Relaxed structures: Cmcm Pd3Te2(010) on Fm-3m TaN(100)

4 cells of Pd3Te2(010) on 13 of TaN(100), with [201] along [015]; the film is strained by +2.1% and −0.7% in the plane and −0.8% along its normal. The learned potential PET-MAD placed the film on the substrate, for up to three pairs of terminations. DFT then relaxed up to 6 Å on each side of the interface, with the rest of the substrate held and the rest of the film rigid, and the same atoms of each slab alone.

The interface (78 N, 48 Pd, 78 Ta and 32 Te atoms), relaxed in r2SCAN+rVV10:
236
Lattice="-9.3095 -6.2063 0 6.2063 -9.3095 0 0 0 40.32" pbc="T T F"
N -3.381 -12.513 6.9
N -0.277 -12.513 6.9
N -6.484 -9.41 6.9
N -3.381 -9.41 6.9
N -0.277 -9.41 6.9
N 2.826 -9.41 6.9
N 5.929 -9.41 6.9
N -6.484 -6.307 6.9
N -3.381 -6.307 6.9
N -0.277 -6.307 6.9
N 2.826 -6.307 6.9
N -3.381 -3.204 6.9
N -0.277 -3.204 6.9
Ta -1.831 -14.068 7.261
Ta -4.934 -10.965 7.261
Ta -1.831 -10.965 7.261
Ta 1.273 -10.965 7.261
Ta -8.037 -7.862 7.261
Ta -4.934 -7.862 7.261
Ta -1.831 -7.862 7.261
Ta 1.272 -7.862 7.261
Ta 4.376 -7.862 7.261
Ta -4.934 -4.759 7.261
Ta -1.831 -4.759 7.261
Ta 1.272 -4.759 7.261
Ta -1.831 -1.655 7.261
Ta -3.341 -12.491 9.187
Ta -0.238 -12.491 9.187
Ta -6.444 -9.388 9.187
Ta -3.341 -9.388 9.187
Ta -0.238 -9.388 9.187
Ta 2.865 -9.388 9.187
Ta 5.969 -9.388 9.187
Ta -6.444 -6.285 9.187
Ta -3.341 -6.285 9.187
Ta -0.238 -6.285 9.187
Ta 2.865 -6.285 9.187
Ta -3.341 -3.182 9.187
Ta -0.238 -3.182 9.187
N -1.789 -14.04 9.438
N -4.892 -10.936 9.438
N -1.789 -10.936 9.438
N 1.314 -10.936 9.438
N -7.995 -7.833 9.438
N -4.892 -7.833 9.438
N -1.789 -7.833 9.438
N 1.314 -7.833 9.438
N 4.418 -7.833 9.438
N -4.892 -4.73 9.438
N -1.789 -4.73 9.438
N 1.314 -4.73 9.438
N -1.789 -1.627 9.438
N -3.404 -12.505 11.441
N -0.301 -12.505 11.441
N -6.507 -9.402 11.441
N -3.404 -9.402 11.441
N -0.301 -9.402 11.441
N 2.802 -9.402 11.441
N 5.905 -9.402 11.441
N -6.507 -6.299 11.441
N -3.404 -6.299 11.441
N -0.301 -6.299 11.441
N 2.802 -6.299 11.441
N -3.404 -3.196 11.441
N -0.301 -3.196 11.441
Ta -1.844 -14.054 11.652
Ta -4.947 -10.951 11.652
Ta -1.844 -10.951 11.652
Ta 1.259 -10.951 11.652
Ta -8.05 -7.848 11.652
Ta -4.947 -7.848 11.652
Ta -1.844 -7.848 11.652
Ta 1.259 -7.848 11.652
Ta 4.362 -7.848 11.652
Ta -4.947 -4.745 11.652
Ta -1.844 -4.745 11.652
Ta 1.259 -4.745 11.652
Ta -1.844 -1.641 11.652
Ta -3.129 -15.339 13.622
Ta -3.112 -12.242 13.624
Ta -0.047 -12.231 13.619
Ta -6.269 -9.14 13.64
Ta -3.1 -9.143 13.614
Ta -0.062 -9.123 13.626
Ta 3.083 -9.144 13.613
Ta 3.105 -6.054 13.626
Ta -6.246 -6.026 13.612
Ta -3.108 -6.043 13.623
Ta -0.059 -6.034 13.616
Ta -3.116 -2.932 13.609
Ta -0.043 -2.911 13.621
N -4.677 -10.691 13.892
N 1.504 -10.685 13.878
N -7.811 -7.579 13.926
N -4.689 -7.595 13.866
N 1.508 -7.592 13.859
N 4.636 -7.6 13.93
N -4.687 -4.491 13.88
N 1.497 -4.498 13.882
N -1.596 -13.795 13.975
N -1.591 -10.695 13.987
N -1.593 -7.594 13.996
N -1.589 -4.482 13.957
N -1.59 -1.384 13.973
N -0.079 -12.192 15.906
N -6.467 -9.172 15.887
N 2.946 -9.158 15.887
N -6.223 -6.12 15.876
N 3.167 -6.113 15.891
N -0.166 -6.04 15.937
N -3.195 -3.088 15.887
N -3.12 -9.202 15.967
N -0.008 -9.157 15.982
N 6.125 -9.188 15.959
Ta -4.776 -7.811 16.031
N -3.253 -6.11 15.971
Ta -4.883 -4.512 16.048
N -0.07 -2.979 16.039
N -3.192 -12.275 16.055
Ta 1.599 -10.813 16.058
Ta -4.797 -10.617 16.082
Ta 1.463 -7.481 16.053
Ta 1.5 -4.684 16.071
Ta -1.544 -13.824 16.186
Ta -1.589 -10.71 16.227
Ta 4.555 -7.74 16.166
Ta -1.624 -7.617 16.214
Ta -7.816 -7.532 16.159
Ta -1.688 -4.531 16.205
Ta -1.724 -1.45 16.178
Ta -3.162 -15.356 18.134
N 1.458 -10.614 18.126
Ta -6.249 -9.364 18.139
N -4.68 -7.635 18.101
N 1.467 -7.602 18.126
Ta -0.151 -6.097 18.143
Ta -3.058 -6.042 18.136
N -4.695 -4.602 18.119
Ta -0.14 -2.883 18.141
Ta -3.087 -12.321 18.157
Ta -0.084 -12.315 18.169
N -4.532 -10.737 18.233
Ta -3.058 -9.153 18.155
Ta -0.176 -9.199 18.154
Ta 3.153 -9.076 18.163
Ta -6.383 -6.162 18.159
Ta 3.023 -5.864 18.152
N 1.306 -4.478 18.206
Ta -3.162 -2.899 18.151
N -7.859 -7.712 18.389
N 4.629 -7.503 18.389
N -1.616 -13.877 18.546
N -1.601 -4.446 18.508
N -1.612 -1.34 18.523
N -1.616 -10.779 18.569
N -1.618 -7.614 18.584
Te 1.573 -12.299 20.747
Te 3.02 -4.535 20.779
Te 2.511 -8.554 20.872
Te -5.774 -6.726 20.855
Pd 0.544 -10.065 21.949
Pd -4.495 -8.991 21.893
Pd 1.217 -6.229 21.869
Pd -3.787 -5.281 21.921
Pd -7.343 -8.558 22.079
Pd 4.086 -6.682 22.08
Pd -6.572 -4.558 22.082
Pd 3.218 -10.676 22.273
Pd -2.025 -9.59 23.335
Pd -1.221 -5.608 23.355
Pd -2.734 -13.233 23.511
Pd -0.482 -1.882 23.546
Te 0.094 -7.942 23.59
Te -3.479 -7.27 23.744
Te -0.506 -11.79 23.789
Te -4.264 -11.002 23.781
Te 4.444 -8.743 23.787
Te 1.035 -4.165 23.843
Te -2.745 -3.502 23.835
Te -7.516 -6.455 23.874
Pd -5.844 -8.693 24.424
Pd 2.531 -6.589 24.414
Pd -5.115 -4.87 24.419
Pd 2.023 -9.418 24.614
Pd -0.606 -9.914 25.901
Pd -1.964 -1.639 25.943
Pd -1.406 -13.802 26.004
Pd -4.218 -13.197 25.994
Pd -3.415 -9.361 25.973
Pd 0.126 -5.989 25.95
Pd -2.658 -5.486 25.965
Pd 0.915 -2.167 26.023
Te 1.842 -10.401 26.993
Te -5.915 -8.849 26.993
Te 2.618 -6.522 26.993
Te -5.14 -4.97 26.993
Te -2.426 -11.566 27.168
Te 6.108 -9.239 27.168
Te -1.65 -7.687 27.168
Te -0.874 -3.809 27.168
Pd 0.037 -12.053 28.157
Pd -4.889 -11.073 28.157
Pd 3.645 -8.746 28.157
Pd 0.812 -8.175 28.157
Pd -4.113 -7.194 28.157
Pd -6.945 -6.623 28.157
Pd 1.588 -4.296 28.157
Pd -3.337 -3.316 28.157
Pd -2.425 -11.566 29.736
Pd 6.109 -9.239 29.736
Pd -1.649 -7.687 29.736
Pd -0.874 -3.808 29.736
Te -0.781 -13.916 30.396
Te 3.69 -10.78 30.393
Te -0.006 -10.037 30.396
Te -4.068 -9.228 30.393
Te -7.764 -8.485 30.396
Te 4.466 -6.901 30.393
Te 0.77 -6.158 30.396
Te -3.292 -5.349 30.393
Pd 1.452 -12.346 30.634
Pd 2.228 -8.467 30.634
Pd -5.53 -6.915 30.634
Pd 3.004 -4.588 30.634
Pd -1.069 -11.843 32.116
Pd -3.778 -11.304 32.116
Pd 4.755 -8.976 32.116
Pd -0.293 -7.964 32.116
Pd -3.003 -7.425 32.116
Pd -8.051 -6.412 32.116
Pd 0.483 -4.085 32.116
Pd -2.227 -3.546 32.116
Te -2.813 -13.511 33.426
Te -2.037 -9.632 33.426
Te -1.262 -5.753 33.426
Te -0.486 -1.874 33.426

The strained slab of Cmcm Pd3Te2(010) alone (48 Pd and 32 Te atoms), relaxed in r2SCAN+rVV10:
80
Lattice="-9.3095 -6.2063 0 6.2063 -9.3095 0 0 0 25.92" pbc="T T F"
Te 2.055 -8.898 6.668
Te -5.704 -7.347 6.67
Te 2.825 -5.018 6.668
Te -4.935 -3.466 6.669
Pd 3.035 -11.114 7.907
Pd 0.292 -10.561 7.907
Pd -4.723 -9.563 7.908
Pd 3.813 -7.231 7.908
Pd 1.067 -6.687 7.907
Pd -3.946 -5.68 7.908
Pd -6.691 -5.135 7.908
Pd 1.843 -2.805 7.909
Pd -2.992 -13.961 9.351
Pd -2.217 -10.08 9.351
Pd -1.446 -6.203 9.35
Pd -0.669 -2.323 9.351
Te -0.768 -12.379 9.649
Te 4.093 -9.317 9.649
Te 0.779 -4.623 9.648
Te -4.44 -11.645 9.653
Te 0.008 -8.5 9.655
Te -3.666 -7.766 9.65
Te -7.75 -6.951 9.656
Te -2.891 -3.885 9.652
Pd 1.659 -10.86 10.309
Pd -6.104 -9.333 10.31
Pd 2.435 -6.981 10.309
Pd -5.328 -5.453 10.309
Pd -1.574 -14.158 11.888
Pd -0.8 -10.282 11.888
Pd -3.608 -9.716 11.884
Pd 4.925 -7.395 11.885
Pd -0.024 -6.405 11.885
Pd -2.832 -5.839 11.887
Pd 0.754 -2.519 11.886
Pd -2.057 -1.963 11.887
Te 1.675 -10.78 12.874
Te -6.083 -9.229 12.874
Te 2.45 -6.901 12.874
Te -5.308 -5.35 12.874
Te -2.594 -11.946 13.049
Te -1.818 -8.067 13.049
Te -1.042 -4.188 13.049
Te -0.266 -0.309 13.049
Pd -0.131 -12.433 14.038
Pd -5.057 -11.453 14.039
Pd 3.477 -9.126 14.039
Pd 0.645 -8.554 14.038
Pd -4.281 -7.574 14.039
Pd -7.113 -7.002 14.038
Pd 1.42 -4.675 14.038
Pd -3.505 -3.695 14.039
Pd -2.593 -11.945 15.618
Pd -1.817 -8.066 15.618
Pd -1.041 -4.187 15.618
Pd -0.266 -0.308 15.618
Te -0.173 -10.416 16.277
Te -4.235 -9.608 16.274
Te 4.298 -7.28 16.274
Te 0.602 -6.537 16.277
Te -3.46 -5.729 16.274
Te -7.156 -4.986 16.277
Te 1.378 -2.658 16.277
Te -2.684 -1.85 16.274
Pd 2.06 -8.846 16.515
Pd -5.698 -7.295 16.515
Pd 2.836 -4.967 16.515
Pd -4.922 -3.416 16.515
Pd -1.237 -12.222 17.998
Pd -3.946 -11.683 17.997
Pd 4.588 -9.356 17.997
Pd -0.461 -8.344 17.998
Pd -3.17 -7.804 17.997
Pd -8.219 -6.792 17.998
Pd 0.315 -4.465 17.998
Pd -2.395 -3.925 17.997
Te -2.981 -13.89 19.308
Te -2.205 -10.011 19.308
Te -1.429 -6.132 19.308
Te -0.654 -2.253 19.308
